Relaxed point defects in Cr2GaC (P63/mmc)

Each is one defect in a periodic cell, named by the atoms that it adds and removes. Nearby atoms may have rearranged, and its site needn't be the most stable one. Unless it was free, the lattice is the bulk crystal's, which may come from another functional.

One Ga vacancy (C24Cr48Ga23), relaxed in LDA:
95
Lattice="-8.4216 -4.8622 0 8.4216 -4.8622 0 0 0 12.2587" pbc="T T T"
C -1.404 -7.293 0.009
C 1.404 -7.293 0.009
C -5.616 -4.861 0.003
C 0 -4.864 0.003
C 5.616 -4.861 0.003
C 0 0 0.009
Cr 0 -8.104 1.05
Cr -4.211 -5.672 1.043
Cr 4.211 -5.672 1.043
Cr -2.807 -3.241 1.039
Cr 0 -3.242 1.043
Cr 2.807 -3.241 1.039
Cr -1.414 -5.667 1.055
Cr 1.414 -5.667 1.055
Cr -5.604 -3.236 1.055
Cr 5.604 -3.236 1.055
Cr -1.404 -0.822 1.055
Cr 1.404 -0.822 1.055
Ga -2.812 -6.48 3.065
Ga 0 -6.482 3.065
Ga 2.812 -6.48 3.065
Ga -7.017 -4.052 3.065
Ga -4.204 -4.057 3.065
Ga 4.204 -4.057 3.065
Ga 7.017 -4.052 3.065
Ga -1.403 -4.043 3.065
Ga 1.403 -4.043 3.065
Ga -2.815 -1.625 3.065
Ga 0 -1.626 3.065
Ga 2.815 -1.625 3.065
Cr 0 -8.104 5.079
Cr -4.211 -5.672 5.087
Cr -1.414 -5.667 5.074
Cr 1.414 -5.667 5.074
Cr 4.211 -5.672 5.087
Cr -5.604 -3.236 5.074
Cr -2.807 -3.241 5.09
Cr 0 -3.242 5.087
Cr 2.807 -3.241 5.09
Cr 5.604 -3.236 5.074
Cr -1.404 -0.822 5.074
Cr 1.404 -0.822 5.074
C -1.404 -7.293 6.12
C 1.404 -7.293 6.12
C -5.616 -4.861 6.126
C -2.81 -4.862 6.142
C 0 -4.864 6.126
C 2.81 -4.862 6.142
C 5.616 -4.861 6.126
C -4.209 -2.429 6.142
C -1.403 -2.433 6.142
C 1.403 -2.433 6.142
C 4.209 -2.429 6.142
C 0 0 6.12
Cr 0 -6.46 7.142
Cr -6.998 -4.064 7.142
Cr 6.998 -4.064 7.142
Cr -5.615 -6.48 7.186
Cr -2.792 -6.492 7.181
Cr 2.792 -6.492 7.181
Cr 5.615 -6.48 7.186
Cr -4.214 -4.052 7.186
Cr -1.402 -4.054 7.186
Cr 1.402 -4.054 7.186
Cr 4.214 -4.052 7.186
Cr 0 -1.603 7.181
Ga -2.68 -8.108 9.194
Ga 2.68 -8.108 9.194
Ga -1.336 -5.781 9.194
Ga 1.336 -5.781 9.194
Ga -4.197 -5.68 9.194
Ga 4.197 -5.68 9.194
Ga -7.078 -5.56 9.194
Ga 7.078 -5.56 9.194
Ga -2.807 -3.241 9.194
Ga 0 -3.226 9.194
Ga 2.807 -3.241 9.194
Cr -5.615 -6.48 11.202
Cr -2.792 -6.492 11.207
Cr 0 -6.46 11.246
Cr 2.792 -6.492 11.207
Cr 5.615 -6.48 11.202
Cr -6.998 -4.064 11.246
Cr -4.214 -4.052 11.202
Cr -1.402 -4.054 11.202
Cr 1.402 -4.054 11.202
Cr 4.214 -4.052 11.202
Cr 6.998 -4.064 11.246
Cr 0 -1.603 11.207
C -2.81 -4.862 12.247
C 2.81 -4.862 12.247
C -4.209 -2.429 12.247
C -1.403 -2.433 12.247
C 1.403 -2.433 12.247
C 4.209 -2.429 12.247
